Relaxed structures: amorphous Sb45Ge16Se21S18

A learned potential made each cell by melting and quenching, and DFT then relaxed it at 0 K.

A cell of the glass, with its volume free (Ge16S18Sb44Se21), relaxed in r2SCAN+rVV10:
99
Lattice="14.1363 0 0 0 14.1363 0 0 0 14.1363" pbc="T T T"
S 9.447 9.533 0.043
Sb 1.371 13.376 0.032
Sb 10.831 5.974 0.306
Sb 9.596 3.264 0.5
Sb 5.143 10.87 0.515
Se 4.496 3.514 0.848
Se 0.464 3.45 0.954
S 6.002 7.707 1.287
Se 13.141 11.169 1.351
Sb 2.638 9.989 1.586
Sb 10.297 12.864 1.606
Sb 12.368 0.791 1.653
Sb 5.06 0.793 1.751
S 0.075 7.211 1.804
Se 8.2 0.344 1.856
Ge 2.508 3.098 2.092
Se 8.264 4.501 2.449
S 2.688 0.919 2.561
Sb 3.883 7.521 2.59
Sb 12.773 8.963 2.761
Sb 14.121 12.976 3.049
Sb 12.573 4.614 3.095
Sb 4.965 12.208 3.081
Sb 9.064 7.441 3.378
Se 11.343 2.287 3.538
Sb 5.726 4.676 3.476
Sb 9.23 10.318 3.859
Sb 8.385 1.989 4.12
Se 2.513 4.394 4.107
Ge 5.228 8.522 4.702
Sb 5.513 2.085 4.822
Sb 11.504 6.734 4.799
Se 1.559 7.522 4.818
Ge 0.331 9.654 4.768
Sb 2.717 11.141 4.853
S 12.584 12.174 4.94
Sb 6.6 10.82 5.012
Sb 7.06 6.63 5.238
Se 0.032 1.679 5.377
Sb 0.217 4.249 5.383
Ge 2.486 1.519 5.69
Se 9.254 0.057 5.769
Se 9.436 3.885 6.095
Ge 3.389 8.067 6.303
Sb 10.347 10.577 6.492
Ge 12.869 9.373 6.69
Sb 2.263 13.17 6.752
Ge 7.303 4.67 7.218
S 4.052 6.044 7.164
Sb 13.462 13.022 7.173
Sb 10.524 1.732 7.308
Ge 11.552 6.13 7.457
Se 8.617 8.78 7.471
Sb 5.331 13.534 7.473
Sb 5.582 2.335 7.67
Sb 8.083 12.384 7.871
S 13.265 7.549 7.993
Sb 2.755 2.784 8.137
Sb 2.657 9.849 8.209
Se 5.224 10.389 8.222
S 13.544 10.831 8.319
Se 12.33 4.217 8.719
Ge 9.696 7.093 8.772
Se 10.321 13.315 9.103
S 8.845 2.393 9.161
S 7.975 5.751 9.24
Sb 4.924 7.081 9.26
S 2.495 7.792 9.754
Sb 7.493 10.227 9.832
Ge 2.655 0.941 10.08
Se 0.446 14.042 10.094
Sb 4.724 13.342 10.293
Sb 10.404 3.994 10.595
Se 10.515 10.307 10.589
Ge 9.531 0.786 10.696
S 5.977 1.326 10.692
Se 4.735 4.911 10.651
Ge 10.589 7.919 10.943
S 2.591 11.15 11.097
Ge 2.318 4.84 11.159
Sb 13.152 6.961 11.181
S 11.35 1.891 11.461
Sb 0.357 12.013 11.759
Ge 2.7 8.95 11.866
S 5.009 8.724 12.033
S 7.407 11.802 11.992
Sb 3.019 2.416 12.278
Sb 7.505 0.747 12.504
S 12.274 5.071 12.604
Ge 9.44 11.134 12.608
Se 7.853 3.404 12.703
Sb 8.823 7.465 12.932
Se 13.468 8.868 12.904
Sb 0.402 1.74 13.056
S 10.593 12.947 13.228
Sb 5.275 6.595 13.305
Sb 4.181 13.378 13.515
Se 2.624 6.024 13.735
Ge 1.353 8.163 14.124

A cell of the glass, with its volume free (Ge16S18Sb46Se21), relaxed in r2SCAN+rVV10:
101
Lattice="14.2533 0 0 0 14.2533 0 0 0 14.2533" pbc="T T T"
Se 8.27 0.34 0.295
Sb 2.327 13.427 0.366
S 10.907 2.927 0.546
Sb 12.653 6.968 0.489
Sb 1.07 1.779 0.637
S 5.026 7.646 0.731
Ge 9.938 4.897 0.898
S 2.057 10.202 1.412
Se 7.689 4.504 1.61
Ge 9.741 1.491 1.844
Sb 8.993 9.001 1.839
S 4.434 3.838 2.021
Se 12.508 10.287 2.014
Sb 4.599 14.207 2.029
Se 1.074 6.812 2.077
S 11.337 5.853 2.436
Ge 2.959 2.167 2.523
Sb 6.249 8.539 2.667
Ge 0.432 10.851 2.789
Sb 9.212 11.742 2.836
Sb 13.431 4.062 2.884
Se 11.56 0.398 2.957
Ge 2.587 8.654 3.102
Se 0.448 13.23 3.354
Sb 7.318 6.03 3.751
Se 4.063 12.186 3.759
Sb 8.057 2.124 3.904
Sb 4.552 5.119 4.133
Ge 12.033 2.312 4.334
Sb 13.941 6.579 4.292
Sb 11.408 10.7 4.438
Se 7.185 11.323 4.454
Sb 1.464 3.092 4.618
S 1.01 9.69 4.6
Sb 9.744 8.324 4.691
Ge 2.295 13.234 4.94
Ge 6.199 13.594 5.019
Se 9.993 3.391 5.212
S 8.661 0.141 5.287
Sb 3.159 1.352 6.107
Sb 5.561 3.148 6.113
Sb 1.738 5.651 6.093
Se 5.652 7.703 6.199
Sb 13.576 1.552 6.343
Sb 13.057 12.928 6.509
Sb 11.527 6.613 6.604
Sb 8.064 9.822 6.627
Sb 3.824 9.566 6.849
Ge 10.067 1.198 6.968
Se 9.958 11.662 7.093
Sb 1.48 12.124 7.244
S 5.34 13.441 7.193
Sb 13.676 4.626 7.448
Se 7.916 5.176 7.375
S 12.547 8.799 7.359
Sb 4.063 4.415 8.236
Sb 6.046 6.564 8.528
Sb 5.572 11.316 8.461
Se 8.146 1.231 8.567
Ge 11.064 10.115 8.594
Sb 2.154 0.291 8.666
S 12.376 13.477 8.823
S 3.211 8.428 8.884
S 10.988 3.539 9.032
Sb 9.889 6.031 8.988
Sb 0.305 7.561 9.069
Se 9.145 8.771 9.098
Ge 13.769 1.001 9.337
S 4.951 2.678 9.825
Sb 0.602 3.61 9.894
Ge 9.337 2.466 10.137
S 0.141 9.761 10.241
Sb 3.132 11.193 10.221
Se 12.407 6.82 10.582
Se 1.896 5.953 10.714
Ge 11.365 11.305 10.825
Sb 8.822 12.275 10.952
Se 8.221 4.196 11.387
Sb 12.452 4.347 11.389
Sb 6.556 9.019 11.47
S 10.711 1.428 11.556
Ge 5.92 3.578 11.627
Sb 2.918 13.812 11.698
Se 13.982 0.479 11.799
Se 4.932 5.746 11.925
Sb 5.753 14.017 11.881
Ge 12.879 12.706 12.247
S 11.305 9.631 12.368
Sb 13.701 9.053 12.458
Sb 2.528 2.668 12.615
Sb 4.08 9.952 12.593
Ge 9.749 14.021 12.729
Sb 8.137 10.645 13.221
Sb 2.112 5.546 13.337
Se 10.363 6.376 13.371
Sb 6.774 6.91 13.417
Se 0.229 11.382 13.369
S 13.833 5 13.633
Sb 5.216 2.002 13.653
S 11.45 13.222 13.928
Sb 5.668 12.021 13.96

A cell of the glass, with its volume free (Ge16S18Sb44Se21), relaxed in r2SCAN+rVV10:
99
Lattice="14.1818 0 0 0 14.1818 0 0 0 14.1818" pbc="T T T"
S 1.151 11.02 0.205
Sb 9.303 3.754 0.292
Ge 10.731 6.148 0.742
S 9.674 10.82 0.663
Se 6.62 1.552 0.776
Sb 13.838 5.682 0.817
Sb 0.616 1.06 0.889
S 12.682 8.974 0.986
Sb 3.592 11.556 0.971
Se 6.494 6.553 1.096
Sb 7.85 13.385 1.15
Sb 2.191 7.442 1.465
Ge 4.462 0.781 1.586
Ge 0.53 9.571 1.824
Ge 11.129 0.577 1.882
Se 3.513 2.993 2.006
S 11.329 2.888 2.126
Ge 10.905 9.68 2.129
Sb 13.3 13.313 2.435
Sb 13.781 3.253 2.49
Se 6.137 12.058 2.648
Se 9.784 7.63 2.676
Sb 7.149 8.594 2.696
Se 4.085 9.073 2.824
Sb 6.049 3.801 2.869
S 2.603 12.497 3.016
Se 9.19 0.032 3.193
Ge 4.513 13.633 3.807
S 11.162 10.859 3.98
Sb 1.135 6.286 4.19
Se 4.633 5.606 4.342
Se 8.662 4.729 4.379
Sb 0.318 10.284 4.371
Ge 8.908 10.443 4.52
S 6.202 2.062 4.614
Se 13.289 7.902 4.639
Sb 0.054 0.757 4.657
Sb 2.768 8.972 5.108
Sb 10.693 2.369 5.263
Sb 7.203 7.242 5.436
Ge 7.578 3.281 5.886
S 9.382 8.621 6.052
Se 8.683 12.267 6.219
Se 12.259 0.479 6.345
Sb 3.787 11.566 6.284
Ge 4.467 4.551 6.465
Se 3.343 2.438 6.577
Sb 11.847 4.694 6.577
Sb 1.831 13.633 6.58
Se 5.881 9.268 6.78
Sb 0.22 3.322 6.857
Ge 1.283 5.813 6.863
S 8.967 1.971 7.016
Sb 11.071 11.717 7.304
Sb 0.543 8.342 7.439
S 6.458 4.392 7.482
S 3.386 6.036 7.696
Sb 8.666 10.145 7.961
Sb 0.195 11.947 8.175
S 5.641 0.613 8.519
Sb 12.156 8.026 8.703
Ge 2.641 10.971 8.726
Ge 3.899 1.964 8.874
Sb 11.387 3.545 9.145
Sb 5.546 8.101 9.122
S 2.297 8.787 9.264
Sb 0.041 2.313 9.663
Sb 10.685 13.291 9.673
Ge 13.331 13.864 9.749
Sb 8.794 5.049 9.788
Se 8.071 7.822 9.777
S 4.223 3.869 10.034
S 7.295 11.981 10.002
Se 2.319 0.742 10.074
Ge 12.581 5.769 10.097
Sb 13.286 9.89 10.565
Ge 5.737 10.423 10.624
Sb 0.99 5.829 10.723
Se 3.703 11.753 10.763
Sb 6.157 14.09 10.818
Se 8.356 1.392 10.897
Sb 10.651 10.848 11.238
Ge 10.619 5.861 11.594
S 13.961 13.343 11.899
Sb 7.521 3.58 12.038
Se 4.18 6.845 11.971
Sb 4.724 2.713 12.154
Sb 0.025 7.867 12.486
Sb 13.078 1.325 12.77
S 11.077 3.925 12.759
Sb 6.801 7.332 12.772
Se 6.449 9.902 12.917
Sb 1.06 4.072 13.018
S 10.061 7.453 13.114
Sb 2.714 8.889 13.078
Sb 10.446 0.29 13.516
Sb 11.701 11.904 13.683
Se 3.645 13.854 13.81
Sb 3.734 4.867 13.886

A cell of the glass, with its volume free (Ge16S18Sb46Se21), relaxed in r2SCAN+rVV10:
101
Lattice="14.2434 0 0 0 14.2434 0 0 0 14.2434" pbc="T T T"
Ge 10.751 11.339 0.139
Sb 11.689 13.929 0.605
Ge 12.465 6.082 0.654
S 1.649 4.509 0.835
Sb 13.559 3.683 1.24
Sb 0.297 11.889 1.18
Sb 3.815 0.732 1.299
Sb 5.684 9.989 1.404
Sb 5.391 5.29 1.642
Sb 3.13 8.597 1.75
Sb 0.985 0.311 1.88
Se 9.158 8.145 1.857
Sb 10.271 3.357 2.178
Ge 11.422 7.554 2.413
Sb 8.875 10.719 2.521
S 5.033 12.199 2.454
Se 12.508 9.662 2.576
Se 8.019 14.206 2.656
Sb 7.556 4.12 3.158
Sb 2.042 10.804 3.218
Sb 5.938 1.45 3.415
Sb 2.616 2.845 3.674
S 0.562 6.981 3.703
Ge 9.831 1.188 3.765
Sb 12.034 13.804 3.862
Sb 13.975 3.266 4.078
Se 6.008 7.937 4.117
Sb 3.752 5.396 4.174
S 11.324 6.394 4.334
Sb 10.965 11.131 4.541
Ge 7.124 10.08 4.565
Sb 0.114 9.17 4.727
Sb 8.146 6.548 4.772
Sb 4.884 11.644 4.862
Ge 13.444 5.748 5.004
S 1.631 13.763 5.412
Se 5.263 4.063 5.835
Sb 5.737 0.042 5.882
Sb 8.872 2.332 6.039
S 8.98 12.644 6.002
Se 2.477 8.864 6.145
Sb 3.07 1.316 6.177
Sb 11.694 2.967 6.322
Se 8.184 9.271 6.633
Sb 12.477 0.252 6.777
S 1.775 5.231 6.86
Sb 6.823 5.668 7.241
Sb 2.29 11.753 7.293
Sb 5.51 8.383 7.544
Se 13.919 11.596 7.488
Sb 9.757 0.14 7.648
Ge 12.874 6.09 7.567
S 10.828 7.097 7.712
Ge 8.152 11.412 7.73
Ge 1.922 7.227 7.756
Sb 0.899 2.879 8.218
Sb 5.608 11.795 8.471
S 2.947 13.903 8.741
Se 6.277 2.176 8.874
Sb 12.518 3.774 8.953
Se 14.179 7.665 9.036
Se 9.331 4.128 9.151
Sb 4.401 4.72 9.22
Se 9.878 10.905 9.274
Se 3.671 7.318 9.382
Ge 0.043 10.336 9.478
S 6.053 9.698 9.65
Ge 10.038 6.342 9.674
S 2.234 10.534 9.687
Sb 0.974 0.434 10.008
S 8.297 7.578 10.156
Sb 5.2 14.221 10.251
Ge 2.081 3.867 10.406
Se 8.038 0.002 10.98
Sb 7.557 3.263 10.96
Se 11.736 13.455 11.044
Ge 9.587 12.404 11.099
S 11.662 6.601 11.206
Se 5.803 5.132 11.338
Ge 13.213 11.557 11.498
Se 2.611 1.788 11.564
S 0.379 4.83 11.571
Se 11.495 3.067 12.373
Sb 8.762 7.946 12.596
Sb 1.116 12.702 12.694
Se 3.34 6.905 12.827
Se 12.081 9.983 12.789
Sb 5.226 10.491 12.881
Ge 11.021 5.322 12.965
S 8.858 11.437 12.969
S 8.813 5.489 13.228
Sb 4.459 13.338 13.219
Ge 1.285 5.881 13.334
Se 6.321 7.899 13.283
Sb 2.537 9.4 13.278
Sb 14.013 0.888 13.552
Sb 7.244 14.139 13.677
S 6.666 2.328 13.835
Sb 9.864 1.807 14.006
S 14.036 7.412 13.966
Sb 4.323 3.201 14.087

A cell of the glass, with its volume free (Ge16S18Sb44Se21), relaxed in r2SCAN+rVV10:
99
Lattice="14.2078 0 0 0 14.2078 0 0 0 14.2078" pbc="T T T"
Se 3.499 10.956 0.139
Ge 1.402 9.962 0.476
S 11.809 12.719 0.828
Sb 11.999 8.58 1.217
S 1.091 13.41 1.199
Sb 5.258 13.419 1.466
Sb 11.822 5.678 1.618
Sb 7.794 2.974 1.711
S 9.412 1.132 1.947
Ge 4.737 5.877 1.889
S 4.389 8.141 2.135
S 8.315 7.367 2.171
Se 2.696 4.903 2.636
Sb 8.701 11.374 2.627
Ge 9.851 8.941 2.733
Se 0.855 10.104 2.711
S 12.93 1.279 2.915
Ge 2.046 7.804 2.943
Sb 1.178 1.634 2.955
Sb 5.522 1.682 2.992
Sb 12.989 13.01 2.987
S 5.931 5.205 3.66
Ge 9.531 0.975 4.197
Se 13.427 6.343 4.222
Sb 4.443 11.09 4.151
Se 9.721 4.931 4.622
Sb 10.459 12.669 4.556
Se 1.757 13.845 4.58
Ge 3.906 5.189 4.841
S 10.254 8.605 4.933
Sb 7.147 10.713 4.989
Ge 7.216 1.358 5.106
S 1.004 3.047 5.091
Sb 11.29 2.844 5.18
Ge 11.26 6.622 5.25
Sb 6.75 7.786 5.163
Sb 3.852 8.327 5.25
S 14.189 9.569 5.845
Ge 0.868 1.129 6.184
Sb 4.266 2.815 6.38
S 12.916 0.584 6.517
Sb 6.98 3.744 6.463
Sb 0.177 7.221 6.523
Sb 4.093 12.543 6.596
Sb 6.791 13.581 6.903
Se 11.995 6.857 7.508
Se 10.248 2.502 7.646
Sb 1.163 10.711 7.685
Se 10.539 10.301 7.838
Ge 6.89 7.629 7.923
Sb 10.02 12.854 7.96
Sb 3.244 8.636 8.11
S 1.819 0.802 8.178
Se 13.841 3.836 8.249
Sb 3.22 4.757 8.197
Se 8.9 6.388 8.195
Ge 12.438 1.945 8.293
Se 7.258 10.149 8.282
Ge 4.863 10.754 8.457
Sb 5.273 1.044 8.748
Ge 1.627 2.859 9.12
Sb 7.391 2.945 9.244
Sb 12.675 12.827 9.165
Se 13.792 9.525 9.503
S 12.658 0.894 10.203
Sb 5.147 4.528 10.253
Sb 10.546 9.382 10.3
Sb 5.951 7.286 10.469
S 0.992 6.268 10.618
Se 2.149 12.074 10.621
Se 11.65 4.833 10.728
Sb 8.875 13.079 10.684
Sb 8.686 6.446 10.851
Sb 7.882 10.366 10.882
Sb 4.602 11.112 11.102
S 1.77 2.285 11.292
Ge 1.063 10.07 11.266
Sb 11.357 11.935 11.541
Sb 5.472 13.806 11.579
Sb 2.588 7.823 11.724
Sb 13.129 6.539 11.999
Se 9.651 1.78 12.071
Sb 3.024 4.109 12.401
Ge 10.991 3.603 12.66
Sb 7.248 2.241 13.157
S 14 10.632 13.153
Sb 3.324 0.066 13.579
S 12.813 2.719 13.588
Se 10.291 9.136 13.561
Sb 13.686 13.293 13.602
Sb 7.434 13.597 13.708
Sb 8.056 7.755 13.932
Ge 4.675 8.789 13.942
Se 5.714 5.594 14.047
Sb 14.029 4.758 14.141
Se 4.048 2.505 14.153
Se 9.89 5.066 14.189
Se 1.442 7.598 14.19
S 6.711 9.834 14.203

A cell of the glass, with its volume free (Ge16S18Sb46Se21), relaxed in r2SCAN+rVV10:
101
Lattice="14.4729 0 0 0 14.4729 0 0 0 14.4729" pbc="T T T"
Se 0.316 1.269 0.109
S 13.319 10.432 0.173
Sb 9.621 10.025 0.359
Sb 4.597 8.172 0.504
Sb 7.564 11.962 0.453
Ge 11.704 3.572 1.018
Se 10.86 1.318 1.128
Sb 6.912 6.676 1.347
S 6.242 0.556 1.438
Se 2.969 4.64 1.42
Se 0.409 7.212 1.481
Sb 14.345 3.32 1.662
Sb 4.399 13.285 1.692
Ge 14.362 9.493 1.906
Se 2.064 10.418 2.247
S 12.562 12.937 2.223
Sb 5.742 10.672 2.305
S 10.237 4.608 2.372
Sb 11.225 6.874 2.373
Sb 8.728 8.445 2.56
Sb 8.845 13.396 2.682
Se 6.09 4.059 2.901
Ge 12.142 0.468 3.047
Ge 6.08 1.682 3.347
Sb 4.062 5.935 3.289
Sb 1.564 12.764 3.305
S 13.831 1.824 3.568
Se 9.861 11.236 3.725
Se 13.076 9.664 3.869
S 8.162 1.717 4.21
Ge 13.533 12.038 4.155
S 4.15 1.194 4.39
Sb 7.467 10.733 4.699
Sb 7.909 4.11 4.815
Se 7.212 13.305 4.757
S 10.992 0.338 4.956
Sb 3.794 12.423 5.189
Sb 2.413 4.771 5.398
Sb 3.96 9.568 5.525
Se 6.969 7.132 5.67
Ge 4.069 2.749 6.05
Sb 9.67 6.839 6.045
Sb 11.841 12.839 6.183
S 11.989 3.08 6.71
Sb 1.363 9.283 6.778
Sb 14.307 2.194 6.874
Se 12.695 6.672 7.036
Sb 6.408 3.331 7.146
Sb 1.632 12.157 7.133
Se 3.418 6.357 7.182
S 9.905 8.983 7.245
Ge 5.787 5.913 7.394
S 3.102 1.266 7.543
Sb 5.818 12.899 7.672
S 9.336 5.149 7.846
Se 8.523 0.841 7.979
Sb 5.385 10.097 8.032
Sb 13.699 14.036 8.054
Ge 11.733 8.339 8.414
Sb 11.682 4.648 8.548
Sb 9.029 12.782 8.528
Se 13.019 10.335 8.733
Se 0.303 3.267 9.237
Sb 3.662 12.082 9.343
Ge 2.497 2.38 9.386
Sb 2.177 9.193 9.541
Sb 10.084 1.904 9.843
Sb 6.707 6.73 9.757
S 3.591 4.158 10.137
Sb 11.276 13.808 10.209
Se 0.609 7.131 10.273
Sb 6.334 0.59 10.533
Sb 6.063 3.928 10.501
Se 11.06 7.5 10.507
Ge 9.571 9.569 10.519
Sb 7.452 12.422 10.927
Se 2.189 0.586 11.029
Sb 4.297 7.608 10.96
Ge 13.071 10.411 11.169
Se 14.329 12.39 11.597
S 11.025 10.814 11.949
S 12.16 2.104 12.109
Ge 14.412 8.495 12.065
Sb 8.393 1.741 12.214
Ge 4.313 0.449 12.394
Sb 5.498 9.657 12.64
Sb 8.172 8.647 12.71
Sb 9.557 13.593 12.66
Ge 1.704 2.581 12.756
Sb 11.585 4.365 12.934
Se 1.955 9.445 12.992
S 14.018 4.946 13.255
Sb 5.837 4.263 13.356
Sb 3.473 5.912 13.467
Sb 8.233 5.881 13.46
Se 4.012 12.806 13.53
Ge 12.414 0.339 13.628
S 3.724 2.041 13.852
Ge 13.638 7.059 13.928
Sb 0.909 11.679 13.898
S 11.418 7.156 14.369
